Relaxed structures from a DFT study of Pd on Mo's site in free-standing monolayer 2H-MoTe2

They can include metastable forms and reference structures, such as a clean host or a free molecule. Learned potentials proposed many of the starting structures, and made any amorphous part.

A slab (Mo35PdTe72, net moment 2 μB), relaxed in HSE06:
108
Lattice="21.0747 0 0 -10.5374 18.2512 0 0 0 20" pbc="T T F"
Te 1.771 5.172 8.137
Te 6.919 14.124 8.117
Te -6.951 14.168 8.116
Te -5.217 17.199 8.147
Te 3.536 2.044 8.236
Te 7.038 2.017 8.223
Te 10.549 2.029 8.207
Te 14.058 2.019 8.216
Te 17.582 2.017 8.221
Te -1.743 5.11 8.193
Te 5.275 5.089 8.219
Te 8.788 5.067 8.216
Te 12.301 5.067 8.213
Te 15.816 5.065 8.221
Te -3.512 8.115 8.209
Te -0.001 8.134 8.223
Te 3.52 8.133 8.208
Te 7.033 8.111 8.202
Te 10.545 8.117 8.223
Te 14.054 8.104 8.203
Te -5.263 11.141 8.22
Te 5.252 11.134 8.216
Te -1.754 11.154 8.202
Te 1.745 11.154 8.201
Te 8.769 11.151 8.214
Te 12.307 11.16 8.218
Te -3.497 14.189 8.23
Te -0.003 14.186 8.204
Te 3.479 14.178 8.217
Te -1.74 17.236 8.211
Te 1.747 17.233 8.209
Te 5.227 17.197 8.194
Te 0.066 2.129 8.278
Te 10.532 14.211 8.278
Te 8.714 17.128 8.284
Te -8.843 17.271 8.425
Mo 10.546 0.007 10
Pd 20.799 0.158 10
Mo 8.801 3.033 10
Mo 12.303 3.036 10
Mo 15.818 3.03 10
Mo -1.759 3.122 10
Mo 5.301 3.066 10
Mo 1.842 3.269 10
Mo -3.492 6.093 10
Mo 0.018 6.094 10
Mo 3.498 6.118 10
Mo 7.034 6.099 10
Mo 10.547 6.08 10
Mo 14.056 6.086 10
Mo -1.767 9.141 10
Mo 1.765 9.145 10
Mo 5.279 9.114 10
Mo 8.769 9.127 10
Mo 12.32 9.127 10
Mo 15.803 9.105 10
Mo -3.498 12.148 10
Mo 3.489 12.15 10
Mo 10.532 12.128 10
Mo -7.003 12.202 10
Mo -0.004 12.162 10
Mo 6.994 12.172 10
Mo 8.554 15.033 10
Mo -8.586 15.061 10
Mo -5.281 15.207 10
Mo -1.732 15.212 10
Mo 1.734 15.206 10
Mo 5.254 15.169 10
Mo -6.831 18.223 10
Mo -3.509 18.212 10
Mo 3.505 18.231 10
Mo 6.935 18.213 10
Te -8.843 17.27 11.576
Te 0.066 2.129 11.723
Te 10.532 14.211 11.722
Te 8.714 17.127 11.716
Te 3.536 2.045 11.764
Te 7.038 2.017 11.777
Te 10.549 2.029 11.793
Te 14.058 2.019 11.783
Te 17.582 2.017 11.779
Te -1.743 5.111 11.807
Te 5.275 5.089 11.781
Te 8.788 5.067 11.783
Te 12.301 5.067 11.786
Te 15.816 5.065 11.779
Te -3.512 8.115 11.791
Te -0.001 8.134 11.777
Te 3.52 8.133 11.791
Te 7.033 8.111 11.798
Te 10.545 8.117 11.777
Te 14.054 8.104 11.797
Te -5.263 11.141 11.779
Te 5.252 11.134 11.784
Te -1.753 11.154 11.798
Te 1.745 11.154 11.798
Te 8.769 11.151 11.786
Te 12.307 11.16 11.782
Te -3.497 14.189 11.77
Te -0.003 14.186 11.796
Te 3.479 14.178 11.782
Te -1.74 17.236 11.789
Te 1.747 17.233 11.79
Te 5.226 17.197 11.806
Te 1.771 5.172 11.862
Te 6.919 14.124 11.883
Te -6.951 14.168 11.884
Te -5.217 17.198 11.853

A slab (Mo35PdTe72, net moment 4 μB), relaxed in HSE06:
108
Lattice="21.0747 0 0 -10.5374 18.2512 0 0 0 20" pbc="T T F"
Te -1.75 5.165 8.139
Te 1.75 5.165 8.14
Te -6.939 14.153 8.139
Te 6.939 14.152 8.139
Te -5.19 17.184 8.14
Te 5.19 17.183 8.139
Te 7.026 2.017 8.218
Te 10.537 2.031 8.203
Te 14.049 2.017 8.217
Te 5.261 5.075 8.217
Te 8.778 5.067 8.219
Te 12.297 5.067 8.219
Te 15.814 5.075 8.217
Te -3.519 8.126 8.215
Te 0 8.146 8.222
Te 3.519 8.126 8.215
Te 7.028 8.109 8.203
Te 10.538 8.115 8.219
Te 14.047 8.109 8.203
Te -5.259 11.14 8.215
Te 5.259 11.14 8.215
Te -1.749 11.157 8.201
Te 1.749 11.157 8.201
Te 8.772 11.157 8.217
Te 12.303 11.157 8.217
Te -3.483 14.178 8.222
Te 0 14.187 8.201
Te 3.483 14.178 8.221
Te -1.74 17.235 8.215
Te 1.74 17.235 8.215
Te 3.494 2.016 8.265
Te 17.581 2.016 8.266
Te 0 2.099 8.323
Te 10.538 14.216 8.265
Te -8.722 17.202 8.326
Te 8.722 17.202 8.325
Pd 0 0.004 10
Mo 10.537 0.014 10
Mo 8.787 3.028 10
Mo 12.288 3.028 10
Mo 5.291 3.054 10
Mo 15.783 3.055 10
Mo -1.779 3.266 10
Mo 1.78 3.263 10
Mo -3.487 6.098 10
Mo 0 6.109 10
Mo 3.488 6.098 10
Mo 7.017 6.095 10
Mo 10.537 6.083 10
Mo 14.058 6.095 10
Mo -1.764 9.15 10
Mo 1.765 9.15 10
Mo 5.282 9.117 10
Mo 8.767 9.126 10
Mo 12.308 9.126 10
Mo 15.793 9.118 10
Mo -3.495 12.147 10
Mo 3.495 12.147 10
Mo 10.538 12.141 10
Mo -6.999 12.182 10
Mo 0 12.167 10
Mo 6.999 12.181 10
Mo -8.599 15.076 10
Mo 8.6 15.076 10
Mo -5.247 15.197 10
Mo -1.731 15.204 10
Mo 1.731 15.204 10
Mo 5.247 15.196 10
Mo -6.821 18.16 10
Mo -3.513 18.22 10
Mo 3.513 18.221 10
Mo 6.82 18.158 10
Te 3.494 2.016 11.735
Te 17.581 2.016 11.733
Te 0 2.099 11.677
Te 10.538 14.216 11.735
Te -8.722 17.202 11.675
Te 8.722 17.202 11.675
Te 7.026 2.017 11.783
Te 10.538 2.031 11.797
Te 14.049 2.017 11.783
Te 5.261 5.075 11.783
Te 8.778 5.067 11.781
Te 12.298 5.067 11.781
Te 15.814 5.075 11.783
Te -3.519 8.126 11.785
Te 0 8.146 11.779
Te 3.519 8.126 11.786
Te 7.029 8.109 11.798
Te 10.538 8.116 11.781
Te 14.047 8.109 11.797
Te -5.259 11.14 11.786
Te 5.259 11.14 11.786
Te -1.749 11.157 11.799
Te 1.749 11.157 11.799
Te 8.772 11.157 11.783
Te 12.303 11.157 11.783
Te -3.483 14.178 11.779
Te 0 14.187 11.799
Te 3.483 14.178 11.779
Te -1.74 17.235 11.786
Te 1.741 17.235 11.785
Te -1.75 5.165 11.861
Te 1.75 5.165 11.86
Te -6.939 14.152 11.861
Te 6.939 14.153 11.86
Te -5.19 17.183 11.861
Te 5.19 17.183 11.861

A slab (Mo35PdTe72, net moment 2 μB), relaxed in HSE06:
108
Lattice="21.0747 0 0 -10.5374 18.2512 0 0 0 20" pbc="T T F"
Te -1.741 5.147 8.116
Te 1.749 5.132 8.148
Te -5.171 17.198 8.137
Te 5.156 17.18 8.116
Te 3.541 2.04 8.236
Te 7.046 2.023 8.218
Te 10.543 2.034 8.202
Te 14.044 2.018 8.214
Te 5.268 5.087 8.222
Te 8.784 5.076 8.216
Te 12.303 5.072 8.222
Te 15.819 5.077 8.218
Te -3.519 8.122 8.22
Te 0.004 8.129 8.229
Te 3.521 8.126 8.211
Te 7.034 8.121 8.206
Te 10.54 8.119 8.213
Te 14.047 8.118 8.202
Te 5.262 11.147 8.209
Te -5.264 11.152 8.209
Te -1.753 11.155 8.201
Te 1.749 11.155 8.203
Te 8.779 11.165 8.217
Te 12.296 11.164 8.22
Te -6.982 14.187 8.193
Te -3.492 14.182 8.222
Te -0.003 14.184 8.201
Te 3.483 14.175 8.218
Te 6.971 14.179 8.193
Te 10.539 14.217 8.222
Te -1.732 17.232 8.208
Te 1.732 17.231 8.215
Te 17.576 2.015 8.279
Te -8.661 17.246 8.278
Te 8.653 17.235 8.286
Te -0.001 1.957 8.418
Mo 10.534 0.014 10
Mo 8.801 3.041 9.999
Mo 12.291 3.03 10
Mo 5.308 3.058 9.999
Mo 15.771 3.057 10
Mo 1.829 3.22 9.999
Mo -1.781 3.284 10
Mo -3.47 6.084 9.999
Mo -0.007 6.075 9.999
Mo 3.482 6.105 9.999
Mo 7.03 6.105 9.999
Mo 10.54 6.093 9.999
Mo 14.065 6.105 9.999
Mo -1.764 9.147 9.999
Mo 1.772 9.146 9.999
Mo 5.281 9.128 9.999
Mo 8.782 9.136 10
Mo 12.3 9.13 10
Mo 15.788 9.132 9.999
Mo 3.5 12.149 10
Mo -7.007 12.18 10
Mo -3.503 12.15 9.999
Mo -0.004 12.166 9.999
Mo 7.006 12.171 10
Mo 10.535 12.182 10
Mo 8.704 15.149 10.001
Mo -8.712 15.168 10.001
Mo -5.248 15.219 10
Mo -1.734 15.206 10
Mo 1.731 15.198 10
Mo 5.228 15.216 10
Pd 10.536 17.946 10.001
Mo 6.759 18.142 10
Mo -6.784 18.212 10
Mo -3.489 18.221 10
Mo 3.503 18.22 10
Te -0.001 1.958 11.582
Te 17.576 2.016 11.721
Te -8.661 17.246 11.722
Te 8.653 17.235 11.716
Te 3.541 2.041 11.763
Te 7.046 2.023 11.781
Te 10.542 2.034 11.797
Te 14.044 2.018 11.786
Te 5.268 5.087 11.776
Te 8.784 5.076 11.783
Te 12.303 5.073 11.777
Te 15.819 5.078 11.781
Te -3.519 8.122 11.778
Te 0.004 8.129 11.77
Te 3.521 8.126 11.788
Te 7.033 8.12 11.793
Te 10.54 8.119 11.786
Te 14.047 8.118 11.797
Te 5.262 11.147 11.79
Te -5.264 11.152 11.79
Te -1.753 11.155 11.798
Te 1.748 11.155 11.795
Te 8.779 11.165 11.783
Te 12.296 11.163 11.78
Te -6.981 14.187 11.807
Te -3.492 14.182 11.777
Te -0.004 14.184 11.798
Te 3.483 14.174 11.782
Te 6.97 14.178 11.808
Te 10.54 14.216 11.779
Te -1.732 17.232 11.791
Te 1.732 17.231 11.784
Te -1.74 5.147 11.883
Te 1.749 5.132 11.851
Te -5.171 17.198 11.862
Te 5.155 17.18 11.884

A slab (Mo35PdTe72, charge -1, net moment 1 μB), relaxed in HSE06:
108
Lattice="21.0747 0 0 -10.5374 18.2512 0 0 0 20" pbc="T T F"
Te -1.777 5.179 8.115
Te 1.761 5.152 8.134
Te -6.91 14.114 8.084
Te -8.631 17.1 8.141
Te -5.178 17.192 8.132
Te 3.511 2.028 8.159
Te 7.038 2.022 8.174
Te 10.543 2.03 8.192
Te 14.048 2.01 8.226
Te -0.058 2.205 8.15
Te 5.27 5.086 8.177
Te 8.786 5.076 8.19
Te 12.297 5.069 8.204
Te 15.806 5.076 8.212
Te -3.518 8.137 8.188
Te 0.004 8.147 8.192
Te 3.52 8.138 8.181
Te 7.03 8.123 8.188
Te 10.535 8.128 8.21
Te 14.046 8.115 8.191
Te -5.246 11.133 8.194
Te -1.738 11.157 8.18
Te 1.761 11.165 8.187
Te 5.265 11.157 8.214
Te 8.766 11.178 8.219
Te 12.296 11.167 8.204
Te -3.463 14.173 8.184
Te 0.016 14.187 8.189
Te 3.506 14.196 8.237
Te 6.959 14.188 8.164
Te -1.724 17.23 8.18
Te 1.752 17.231 8.204
Te 5.238 17.201 8.198
Te 17.541 1.997 8.254
Te 10.502 14.247 8.292
Te 8.909 17.313 8.551
Pd 0.575 0.322 9.811
Mo 5.271 3.043 9.94
Mo 1.752 3.155 9.915
Mo -6.906 18.192 9.911
Mo 10.535 0.004 9.983
Mo 8.78 3.041 9.97
Mo 12.281 3.039 9.991
Mo 15.783 3.062 10.004
Mo -1.829 3.258 9.96
Mo -3.495 6.126 9.981
Mo -0.004 6.106 9.959
Mo 3.502 6.109 9.959
Mo 7.024 6.094 9.97
Mo 10.536 6.088 9.982
Mo 14.047 6.102 9.987
Mo -1.76 9.148 9.977
Mo 1.769 9.147 9.976
Mo 5.272 9.115 9.983
Mo 8.763 9.136 9.99
Mo 12.31 9.137 9.986
Mo 15.805 9.119 9.982
Mo 10.541 12.145 9.999
Mo -6.984 12.172 9.976
Mo -3.483 12.153 9.975
Mo 0.005 12.164 9.983
Mo 3.495 12.15 9.998
Mo 6.993 12.19 10.011
Mo -8.549 15.045 9.952
Mo -5.234 15.174 9.954
Mo -1.728 15.206 9.974
Mo 1.73 15.21 9.998
Mo 5.262 15.197 10.035
Mo -3.486 18.231 9.958
Mo 3.489 18.211 10.011
Mo 8.57 15.076 10.068
Mo 6.83 18.213 10.075
Te -0.043 2.078 11.64
Te -8.742 17.164 11.634
Te 3.487 2.01 11.68
Te 7.01 2.022 11.737
Te 5.258 5.061 11.735
Te 0.006 8.129 11.748
Te 10.572 14.236 11.722
Te 10.522 2.033 11.771
Te 14.036 2.024 11.777
Te 17.564 2.069 11.773
Te 1.753 5.1 11.755
Te 8.774 5.069 11.758
Te 12.291 5.075 11.769
Te 15.811 5.097 11.769
Te -1.751 5.164 11.818
Te -3.511 8.136 11.773
Te 3.511 8.112 11.764
Te 7.023 8.104 11.775
Te 10.538 8.122 11.762
Te 14.049 8.119 11.779
Te -5.245 11.142 11.763
Te 1.746 11.148 11.784
Te 5.252 11.13 11.78
Te -1.745 11.155 11.776
Te 8.776 11.162 11.781
Te 12.315 11.164 11.77
Te -6.914 14.145 11.836
Te -3.481 14.186 11.751
Te -0.007 14.184 11.781
Te 3.474 14.177 11.784
Te -5.231 17.209 11.751
Te -1.752 17.234 11.763
Te 1.72 17.233 11.79
Te 8.649 17.172 11.806
Te 6.925 14.133 11.916
Te 5.166 17.197 11.885

A slab (Mo35PdTe72, charge -1, net moment 1 μB), relaxed in HSE06:
108
Lattice="21.0747 0 0 -10.5374 18.2512 0 0 0 20" pbc="T T F"
Te 1.746 5.147 8.146
Te -1.749 5.161 8.138
Te -5.188 17.187 8.145
Te 5.186 17.183 8.138
Te 3.519 2.025 8.239
Te 7.032 2.011 8.223
Te 10.539 2.025 8.207
Te 14.048 2.012 8.22
Te 5.258 5.076 8.224
Te 8.778 5.064 8.219
Te 12.3 5.064 8.221
Te 15.821 5.077 8.226
Te -3.517 8.135 8.211
Te 0.002 8.139 8.229
Te 3.518 8.128 8.211
Te 7.028 8.11 8.208
Te 10.539 8.11 8.217
Te 14.049 8.111 8.207
Te -5.255 11.144 8.209
Te 5.26 11.142 8.211
Te -1.747 11.159 8.201
Te 1.751 11.157 8.203
Te 8.776 11.154 8.22
Te 12.304 11.155 8.223
Te -6.963 14.164 8.17
Te -3.49 14.18 8.225
Te 0.001 14.185 8.203
Te 3.491 14.177 8.222
Te 6.966 14.165 8.171
Te 10.539 14.202 8.228
Te -1.734 17.226 8.208
Te 1.738 17.228 8.212
Te 17.567 2.02 8.253
Te -8.719 17.22 8.326
Te 8.691 17.206 8.298
Te -0.008 2.039 8.375
Mo 10.536 0.001 10
Mo 5.29 3.048 10
Mo 8.793 3.029 10
Mo 12.288 3.026 10
Mo 15.784 3.047 10
Mo 1.829 3.244 10
Mo -1.813 3.27 10
Mo -3.478 6.12 10
Mo -0.004 6.095 10
Mo 3.481 6.112 10
Mo 7.022 6.094 10
Mo 10.538 6.081 10
Mo 14.057 6.096 10
Mo 5.278 9.124 10
Mo 8.776 9.123 10
Mo 12.302 9.121 10
Mo 15.798 9.129 10
Mo -1.767 9.155 10
Mo 1.771 9.152 10
Mo -3.496 12.147 10
Mo 3.5 12.147 10
Mo -6.989 12.172 10
Mo 0.001 12.167 10
Mo 6.999 12.17 10
Mo 10.537 12.161 10
Mo -8.675 15.09 10
Mo 8.679 15.086 10
Mo -5.255 15.2 10
Mo -1.73 15.204 10
Mo 1.734 15.2 10
Mo 5.25 15.2 10
Pd 10.509 18.139 10
Mo -6.803 18.198 10
Mo -3.491 18.206 10
Mo 3.5 18.21 10
Mo 6.794 18.177 10
Te -0.008 2.039 11.625
Te 17.567 2.02 11.746
Te -8.719 17.22 11.674
Te 8.691 17.206 11.701
Te 3.519 2.026 11.761
Te 7.032 2.011 11.777
Te 10.539 2.025 11.794
Te 14.048 2.012 11.78
Te 5.258 5.076 11.776
Te 8.778 5.064 11.781
Te 12.3 5.064 11.779
Te 15.821 5.077 11.774
Te -3.517 8.135 11.789
Te 0.002 8.139 11.771
Te 3.518 8.128 11.789
Te 7.028 8.11 11.792
Te 10.539 8.11 11.783
Te 14.049 8.111 11.793
Te -5.255 11.144 11.791
Te 5.26 11.142 11.789
Te -1.747 11.159 11.799
Te 1.751 11.158 11.798
Te 8.776 11.154 11.78
Te 12.304 11.155 11.777
Te -6.963 14.164 11.83
Te -3.49 14.18 11.775
Te 0.001 14.185 11.797
Te 3.491 14.177 11.778
Te 6.966 14.165 11.829
Te 10.539 14.202 11.772
Te -1.734 17.227 11.793
Te 1.738 17.228 11.788
Te 1.746 5.147 11.854
Te -1.749 5.161 11.862
Te -5.188 17.187 11.856
Te 5.186 17.183 11.862

A slab (Mo35PdTe72, charge +2), relaxed in r2SCAN+rVV10:
108
Lattice="21.2375 0 0 -10.6187 18.3922 0 0 0 20" pbc="T T F"
Te 7.1 2.048 8.209
Te 14.138 2.048 8.209
Te 3.588 2.059 8.18
Te 10.619 2.053 8.192
Te 17.65 2.058 8.18
Te -1.768 5.117 8.154
Te 1.769 5.117 8.153
Te 5.318 5.126 8.208
Te 8.854 5.119 8.201
Te 12.385 5.119 8.201
Te 15.92 5.125 8.208
Te -3.546 8.169 8.204
Te 0 8.152 8.227
Te 3.546 8.169 8.204
Te 7.088 8.181 8.194
Te 10.619 8.184 8.203
Te 14.151 8.181 8.194
Te -5.309 11.232 8.204
Te -1.766 11.229 8.198
Te 1.767 11.229 8.198
Te 5.309 11.232 8.204
Te 8.851 11.247 8.205
Te 12.388 11.247 8.205
Te -7.044 14.291 8.178
Te -3.527 14.296 8.215
Te 0 14.294 8.197
Te 3.528 14.296 8.214
Te 7.045 14.291 8.178
Te 10.619 14.325 8.206
Te -5.243 17.348 8.154
Te 5.244 17.348 8.154
Te -1.754 17.371 8.202
Te 1.754 17.371 8.202
Te -8.736 17.371 8.268
Te 8.737 17.371 8.267
Te 0.001 1.965 8.379
Mo 3.722 0.041 10
Mo 10.619 0.017 9.999
Mo 17.517 0.041 10
Mo 5.325 3.077 9.999
Mo 8.864 3.073 9.999
Mo 12.375 3.073 9.999
Mo 15.913 3.077 10
Mo 1.884 3.151 10
Mo 19.355 3.15 10
Mo -3.515 6.118 10
Mo 0 6.06 10
Mo 3.516 6.118 10
Mo 7.087 6.148 9.999
Mo 10.619 6.142 9.999
Mo 14.152 6.148 10
Mo -1.783 9.192 10
Mo 1.784 9.192 10
Mo 5.322 9.188 10
Mo 8.847 9.205 10
Mo 12.391 9.205 10
Mo 15.916 9.188 10
Mo -3.535 12.245 10
Mo 3.536 12.245 10
Mo -7.076 12.274 10
Mo 0 12.252 10
Mo 7.076 12.274 10
Mo 10.619 12.278 10
Mo -8.788 15.285 10.001
Mo -5.313 15.342 10
Mo -1.754 15.328 10
Mo 1.755 15.328 10
Mo 5.313 15.341 10
Mo 8.789 15.285 10
Pd 10.619 18.126 10.001
Mo -3.533 18.379 9.999
Mo 3.533 18.379 10
Te 0.001 1.965 11.622
Te -8.735 17.371 11.734
Te 8.736 17.372 11.734
Te 7.101 2.049 11.79
Te 14.138 2.048 11.79
Te 3.589 2.059 11.82
Te 10.619 2.053 11.806
Te 17.649 2.059 11.819
Te -1.768 5.117 11.846
Te 1.769 5.117 11.847
Te 5.318 5.126 11.791
Te 8.854 5.119 11.797
Te 12.384 5.119 11.798
Te 15.92 5.125 11.791
Te -3.546 8.169 11.796
Te 0.001 8.152 11.773
Te 3.547 8.169 11.796
Te 7.088 8.181 11.805
Te 10.619 8.184 11.796
Te 14.151 8.181 11.805
Te -5.308 11.232 11.796
Te -1.766 11.229 11.802
Te 1.767 11.229 11.802
Te 5.309 11.232 11.795
Te 8.851 11.247 11.795
Te 12.388 11.247 11.795
Te -7.043 14.291 11.823
Te -3.527 14.296 11.785
Te 0 14.294 11.802
Te 3.528 14.296 11.785
Te 7.044 14.291 11.822
Te 10.619 14.324 11.795
Te -5.243 17.348 11.846
Te 5.244 17.348 11.845
Te -1.754 17.371 11.797
Te 1.754 17.371 11.797

A slab (Mo35PdTe72, charge +2), relaxed in rev-vdW-DF2:
108
Lattice="21.2289 0 0 -10.6145 18.3848 0 0 0 20" pbc="T T F"
Te -1.766 5.11 8.135
Te 1.766 5.11 8.135
Te -5.245 17.342 8.137
Te 5.245 17.342 8.137
Te 7.097 2.047 8.193
Te 14.132 2.047 8.193
Te 3.586 2.059 8.157
Te 10.614 2.053 8.175
Te 17.642 2.059 8.157
Te 5.315 5.121 8.196
Te 8.85 5.117 8.185
Te 12.379 5.117 8.185
Te 15.915 5.121 8.196
Te 0 8.146 8.214
Te -3.544 8.162 8.189
Te 3.544 8.162 8.189
Te 7.085 8.177 8.177
Te 10.614 8.18 8.186
Te 14.144 8.177 8.177
Te -5.307 11.226 8.189
Te -1.766 11.224 8.181
Te 1.766 11.223 8.181
Te 5.307 11.226 8.189
Te 8.847 11.242 8.191
Te 12.382 11.242 8.191
Te -7.044 14.288 8.163
Te -3.527 14.29 8.201
Te 0 14.287 8.181
Te 3.527 14.29 8.2
Te 7.044 14.288 8.162
Te 10.615 14.318 8.188
Te -1.755 17.364 8.188
Te 1.754 17.364 8.188
Te -8.735 17.369 8.253
Te 8.735 17.37 8.253
Te 0 1.979 8.358
Mo 10.614 0.019 9.999
Mo 3.721 0.052 10
Mo 17.508 0.052 10
Mo 1.896 3.148 10
Mo 5.32 3.069 9.999
Mo 8.86 3.071 9.999
Mo 12.369 3.071 9.999
Mo 15.908 3.069 9.999
Mo 19.333 3.147 10
Mo 0 6.048 10
Mo -3.505 6.111 10
Mo 3.506 6.11 10
Mo 7.084 6.146 9.999
Mo 10.614 6.138 9.999
Mo 14.145 6.146 9.999
Mo -1.784 9.187 10
Mo 1.784 9.187 10
Mo 5.321 9.181 9.999
Mo 8.843 9.2 10
Mo 12.386 9.199 10
Mo 15.908 9.181 10
Mo -3.534 12.238 10
Mo 0 12.245 10
Mo 3.534 12.238 10
Mo -7.073 12.269 10
Mo 7.073 12.27 10
Mo 10.614 12.275 10
Mo -8.792 15.279 10.001
Mo -5.313 15.339 10
Mo -1.753 15.321 10
Mo 1.752 15.321 10
Mo 5.313 15.339 10
Mo 8.792 15.279 10
Pd 10.615 18.135 10.001
Mo -3.537 18.37 9.999
Mo 3.536 18.371 10
Te 0 1.979 11.644
Te -8.734 17.37 11.749
Te 8.734 17.37 11.748
Te 7.097 2.047 11.805
Te 14.131 2.047 11.806
Te 3.587 2.06 11.843
Te 10.614 2.053 11.824
Te 17.642 2.059 11.843
Te 5.315 5.121 11.803
Te 8.85 5.117 11.814
Te 12.379 5.116 11.814
Te 15.914 5.121 11.803
Te 0 8.146 11.785
Te -3.545 8.162 11.811
Te 3.545 8.162 11.81
Te 7.085 8.177 11.822
Te 10.614 8.179 11.813
Te 14.144 8.177 11.822
Te -5.307 11.226 11.811
Te -1.766 11.224 11.818
Te 1.766 11.224 11.818
Te 5.307 11.226 11.811
Te 8.847 11.242 11.809
Te 12.382 11.242 11.809
Te -7.043 14.287 11.838
Te -3.527 14.29 11.799
Te 0 14.287 11.818
Te 3.527 14.29 11.799
Te 7.043 14.287 11.837
Te 10.614 14.318 11.813
Te -1.755 17.364 11.811
Te 1.754 17.364 11.811
Te -1.766 5.11 11.865
Te 1.766 5.11 11.865
Te -5.245 17.343 11.863
Te 5.245 17.343 11.862

A slab (Mo35PdTe72, charge +1, net moment 3 μB), relaxed in r2SCAN+rVV10:
108
Lattice="21.2375 0 0 -10.6187 18.3922 0 0 0 20" pbc="T T F"
Te 3.553 2.048 8.203
Te 7.088 2.041 8.209
Te 10.62 2.047 8.197
Te 14.153 2.04 8.209
Te 17.691 2.047 8.207
Te 5.312 5.115 8.21
Te 8.851 5.108 8.205
Te 12.39 5.108 8.206
Te 15.928 5.114 8.21
Te -1.77 5.163 8.155
Te 1.771 5.16 8.158
Te -3.546 8.182 8.204
Te 0.001 8.184 8.218
Te 3.547 8.182 8.203
Te 7.084 8.171 8.197
Te 10.62 8.172 8.205
Te 14.155 8.171 8.197
Te -5.305 11.229 8.203
Te -1.766 11.241 8.198
Te 1.767 11.241 8.197
Te 5.306 11.229 8.203
Te 8.844 11.233 8.21
Te 12.394 11.232 8.209
Te -7.034 14.277 8.161
Te -3.529 14.298 8.216
Te 0 14.3 8.198
Te 3.531 14.299 8.218
Te 7.035 14.278 8.16
Te 10.621 14.29 8.203
Te -5.262 17.344 8.16
Te 5.262 17.342 8.155
Te -1.759 17.371 8.204
Te 1.76 17.371 8.204
Te -0.001 2.091 8.312
Te -8.799 17.341 8.3
Te 8.806 17.346 8.31
Mo 10.619 0.01 10
Mo 5.318 3.068 9.999
Mo 8.858 3.062 10
Mo 12.382 3.06 10
Mo 15.921 3.069 10
Mo -1.84 3.203 10
Mo 1.845 3.194 9.999
Mo -3.521 6.138 10
Mo -0.001 6.115 10
Mo 3.523 6.139 10
Mo 7.082 6.137 10
Mo 10.62 6.129 10
Mo 14.159 6.138 10
Mo -1.78 9.207 10
Mo 1.782 9.207 10
Mo 5.32 9.189 10
Mo 8.844 9.189 10
Mo 12.395 9.189 10
Mo 15.918 9.19 10
Mo -3.535 12.246 10
Mo 3.536 12.245 10
Mo -7.064 12.269 10
Mo 0 12.261 10
Mo 7.064 12.27 10
Mo 10.62 12.251 10
Mo -8.775 15.2 10
Mo 8.776 15.197 10
Mo -5.319 15.332 10
Mo -1.755 15.329 10
Mo 1.755 15.329 10
Mo 5.321 15.335 10
Pd -10.608 18.384 10
Mo -6.932 18.389 9.999
Mo -3.539 18.375 10
Mo 3.542 18.372 10
Mo 6.925 18.382 10
Te 0 2.092 11.688
Te -8.799 17.341 11.699
Te 8.806 17.345 11.689
Te 3.553 2.048 11.796
Te 7.088 2.041 11.791
Te 10.62 2.047 11.803
Te 14.152 2.04 11.791
Te 17.691 2.047 11.793
Te 5.312 5.115 11.789
Te 8.851 5.108 11.795
Te 12.389 5.108 11.794
Te 15.928 5.115 11.791
Te -1.77 5.164 11.845
Te 1.771 5.16 11.841
Te -3.545 8.182 11.796
Te 0.001 8.184 11.781
Te 3.547 8.182 11.796
Te 7.084 8.171 11.802
Te 10.619 8.172 11.795
Te 14.155 8.171 11.803
Te -5.305 11.229 11.796
Te -1.766 11.241 11.802
Te 1.767 11.241 11.802
Te 5.306 11.229 11.796
Te 8.844 11.233 11.79
Te 12.394 11.232 11.791
Te -7.034 14.277 11.839
Te -3.529 14.298 11.783
Te 0 14.3 11.802
Te 3.531 14.298 11.782
Te 7.035 14.278 11.84
Te 10.62 14.29 11.797
Te -5.262 17.344 11.839
Te 5.261 17.342 11.845
Te -1.759 17.371 11.796
Te 1.76 17.371 11.796
